Relaxed structures from a DFT study of these cases:
- the reaction Zn(NH2)* + F* + NH3(g) → Zn(NH2)2* + HF(g) at a top Zn atom (originally bonded to 4 F and 1 O) on fluorinated wurtzite ZnO(10-10), with 11.9 F per nm²
- the reaction Zn(NH2)2* → Zn vacancy + Zn(NH2)2(g) at a top Zn atom (originally bonded to 4 F and 1 O) on fluorinated wurtzite ZnO(10-10), with 11.9 F per nm²
- the reaction Zn* + 2 F* → Zn vacancy + ZnF2(g) at a top Zn atom (originally bonded to 4 F and 1 O) on fluorinated wurtzite ZnO(10-10), with 11.9 F per nm²
- the reaction Zn* + 2 F* + 2 NH3(g) → Zn vacancy + Zn(NH2)2(g) + 2 HF(g) at a top Zn atom (originally bonded to 4 F and 1 O) on fluorinated wurtzite ZnO(10-10), with 11.9 F per nm²
- a top Zn atom (originally bonded to 4 F and 1 O) carrying 1 NH2 (the surface has 1 F fewer) on fluorinated wurtzite ZnO(10-10), with 11.9 F per nm²
- a top Zn atom (originally bonded to 4 F and 1 O) carrying 2 NH2 (the surface has 2 F fewer) on fluorinated wurtzite ZnO(10-10), with 11.9 F per nm²

They can include metastable forms and reference structures, such as a clean host or a free molecule. Learned potentials proposed many of the starting structures, and made any amorphous part.

A slab (30 F, 4 H, 2 N, 48 O and 64 Zn atoms), relaxed in r2SCAN+rVV10 with the first 72 atoms held:
148
Lattice="12.232 0 0 -5.4269 10.9622 0 0 0 32.5" pbc="T T F"
F 7.604 2.604 6
F 3.189 5.344 6
F -1.225 8.085 6
F 6.592 10.825 6
F 5.708 0.108 6.566
F 1.293 2.848 6.566
F 9.11 5.589 6.566
F 4.696 8.329 6.566
Zn 0.763 1.065 7.164
Zn 8.58 3.806 7.164
Zn 4.166 6.546 7.164
Zn -0.249 9.287 7.164
Zn 6.806 1.475 7.353
Zn 2.391 4.216 7.353
Zn -2.023 6.957 7.353
Zn 5.794 9.697 7.353
O 2.419 0.333 7.753
O 10.237 3.073 7.753
O 5.822 5.814 7.753
O 1.407 8.554 7.753
F 8.484 0.379 7.923
F 4.069 3.119 7.923
F -0.345 5.86 7.923
F 7.472 8.6 7.923
O 11.643 0.29 8.563
Zn 10.093 1.431 8.645
O 7.228 3.031 8.563
Zn 5.678 4.171 8.645
O 2.813 5.771 8.563
Zn 1.264 6.912 8.645
O -1.601 8.512 8.563
Zn -3.151 9.652 8.645
Zn 3.641 1.34 8.679
Zn -0.774 4.081 8.679
Zn 7.043 6.822 8.679
Zn 2.629 9.562 8.679
F 5.519 0.695 8.988
F 1.105 3.436 8.988
F 8.922 6.176 8.988
F 4.507 8.917 8.988
Zn 12.2 0.006 10.413
Zn 7.785 2.747 10.413
Zn 3.371 5.487 10.413
Zn -1.044 8.228 10.413
O 9.46 1.704 10.505
O 5.045 4.444 10.505
O 0.63 7.185 10.505
O -3.784 9.925 10.505
O 3.331 1.725 10.573
O -1.083 4.466 10.573
O 6.734 7.206 10.573
O 2.319 9.947 10.573
Zn 6.114 0.017 10.766
Zn 1.699 2.757 10.766
Zn -2.716 5.498 10.766
Zn 5.102 8.238 10.766
Zn 9.171 0.023 11.44
Zn 10.832 2.724 11.447
Zn 4.756 2.763 11.44
Zn 0.342 5.504 11.44
Zn 6.417 5.465 11.447
Zn -4.073 8.244 11.44
Zn 2.002 8.205 11.447
Zn -2.412 10.946 11.447
O 0.27 1.677 11.48
O 6.446 1.766 11.519
O 8.087 4.417 11.48
O 2.031 4.507 11.519
O -2.384 7.247 11.519
O 3.673 7.158 11.48
O -0.742 9.898 11.48
O 5.433 9.988 11.519
O 2.487 0.297 13.346
O 8.664 0.387 13.308
Zn 0.803 1.335 13.35
O 10.297 3.028 13.33
O 4.253 3.125 13.309
Zn 8.62 4.059 13.339
O 5.872 5.778 13.336
O -0.166 5.864 13.309
Zn 4.184 6.808 13.349
O 7.654 8.624 13.307
Zn 6.988 1.414 13.38
Zn 2.576 4.148 13.372
Zn -1.832 6.896 13.371
O 1.468 8.498 13.352
Zn -0.21 9.545 13.35
Zn 5.974 9.643 13.375
Zn 7.299 6.872 14.025
Zn 2.898 9.594 14.046
Zn 3.92 1.375 14.062
Zn -0.505 4.114 14.057
O 5.557 0.337 14.221
O 1.142 3.088 14.215
O 8.935 5.835 14.169
O 4.543 8.561 14.206
O 11.683 0.34 14.337
O 7.27 3.079 14.349
O 2.843 5.809 14.342
O -1.559 8.552 14.349
Zn 10.001 1.369 14.418
Zn 5.587 4.11 14.412
Zn -3.235 9.589 14.421
Zn 1.152 6.831 14.461
F 3.326 2.068 15.839
F -1.186 4.674 15.811
F 6.739 7.505 15.835
F 2.334 10.273 15.828
Zn 9.23 5.453 16.04
Zn 1.435 2.75 16.115
Zn 4.85 8.185 16.094
Zn 0.459 10.911 16.114
Zn 0.098 0.081 16.19
Zn 7.921 2.814 16.204
Zn 3.46 5.534 16.193
Zn -0.889 8.244 16.194
O 9.464 1.668 16.267
O 5.031 4.403 16.259
O 0.61 7.063 16.311
O -3.791 9.878 16.272
F 6.297 1.742 16.881
F -2.541 7.198 16.881
F 5.319 9.942 16.869
F 1.885 4.481 16.972
O 0.253 1.72 17.072
O 8.066 4.472 17.089
O 3.672 7.178 17.074
O -0.752 9.906 17.064
Zn 4.625 2.831 17.447
Zn 8.027 8.311 17.45
Zn 9.094 0.111 17.459
Zn 10.827 2.512 17.632
Zn 6.376 5.189 17.62
Zn -2.416 10.639 17.629
Zn 0.179 5.617 17.698
Zn 2.047 7.881 17.77
F 3.559 1.448 18.265
F 6.939 6.952 18.272
F 2.583 9.724 18.256
N -1.112 4.294 18.441
H -2.035 4.726 18.497
F 9.953 1.177 18.811
F 5.408 3.981 18.81
F -3.323 9.384 18.814
N 1.039 6.82 19.058
H -0.861 4.144 19.417
H 0.366 7.362 19.59
H 1.632 6.366 19.746

A molecule (4 H, 2 N and 1 Zn atoms), relaxed in r2SCAN+rVV10:
7
pbc="F F F"
Zn -0.041 -0.023 0.011
N 0.797 -1.549 0.437
H 0.673 -2.328 -0.194
H 1.783 -1.483 0.651
N -1.064 1.401 -0.362
H -1.485 1.878 0.424
H -0.663 2.104 -0.968
